Computed properties of Cs2BaSrF6 (Fm-3m)

This crystal was built from FrSrF3 (Pm-3m; itself a constructed crystal) by replacing 50% of the Sr by Ba in an ordered pattern, then replacing Fr by Cs.

How was it computed?
Structure relaxed by r2SCAN in our DFT code. Also run on that structure: the hybrid HSE06 (our DFT code). Relaxed separately: PBEsol (our DFT code).

Computing times, on virtual CPUs of a shared AMD EPYC server
Method | k-points | One run
r2SCAN (our DFT code) | 5×5×5 | 33 s on 1 CPU
PBEsol (our DFT code) | 5×5×5 | 19 s on 1 CPU
TPSS (VASP) | 5×5×5 | not given
MS1 (VASP) | 5×5×5 | not given
HSE06 (our DFT code) | 3×3×3 | 49 s on 1 CPU
DD-RSH-CAM (our DFT code) | 3×3×3 | 2 min on 1 CPU
HSE06+BSE (VASP) | 4×4×4 | not given
One run is the wall time to compute the 10-atom cell from scratch, at fixed geometry with those k-points, plus any analysis of its bands, orbitals and charges, which differs between methods. One run of DD-RSH-CAM (our DFT code) leaves out the run for its permittivity. The time of a method with +BSE in its name includes its semilocal bands and screening, but not the run whose gap it borrows.

Where are the atoms?
The crystal is cubic (Fm-3m). Its primitive cell in POSCAR format:
Cs2BaSrF6
1.0
0 -4.0078 5.6679
-3.4709 2.0039 5.6679
-3.4709 -6.0117 0
F Ba Sr Cs
6 1 1 2
Direct
0.9845 0.5078 0.0078
0.0155 0.9922 0.4922
0.5 0.9922 0.0078
0.5 0.5078 0.4922
0.5 0.9922 0.4922
0.5 0.5078 0.0078
0.5 0.25 0.75
0.5 0.75 0.25
0 0 0
0 0.5 0.5

Ba has 6 F at 2.53 Å; Sr has 6 F at 2.38 Å.

What is known of its stability?
At 0 K, r2SCAN finds it unstable, with imaginary vibration at the zone centre (down to 81i cm⁻¹).

What does the calculation predict?
Property | r2SCAN | HSE06 | PBEsol
Band gap (eV) | 6.56 | 7.73 | 5.73
Formation energy (eV/atom) | −3.615 | n/a | −3.369
Volume per atom (Å³) | 23.65 | n/a | 23.21
Harmonic-mean electron mass (m_e) | 0.475 | n/a | 0.465
Mean electronic permittivity | 2.15 | n/a | 2.27

In r2SCAN the gap is nearly direct in this ordered cell; the valence edge is mainly F p. The hybrid DD-RSH-CAM in our DFT code disagrees on the band gap, giving 11.64 eV. Excitons were added by the Bethe-Salpeter equation (HSE06+BSE, in VASP), on PBEsol bands moved rigidly to the gap of HSE06. In tests, such excitons' binding energies lay up to 35% above those of published calculations. The ions are held still. In a polar crystal their screening weakens the real binding, at times severalfold if it is well under 1 eV. The equation's k-mesh and limited bands can put its refractive index 5% off, or 10% near the absorption edge. HSE06's gap is often 1 to 3 eV too narrow in a wide-gap crystal, and about 1 eV in a thin film, which puts the excitons too low by as much, and an index up to 15% too high. In HSE06+BSE, the lowest direct exciton's binding energy is 1.13 eV, the lowest bright exciton's energy is 6.63 eV and the mean refractive index at 589 nm is 1.53. The binding energy counts from the smallest direct gap, and that exciton is bright.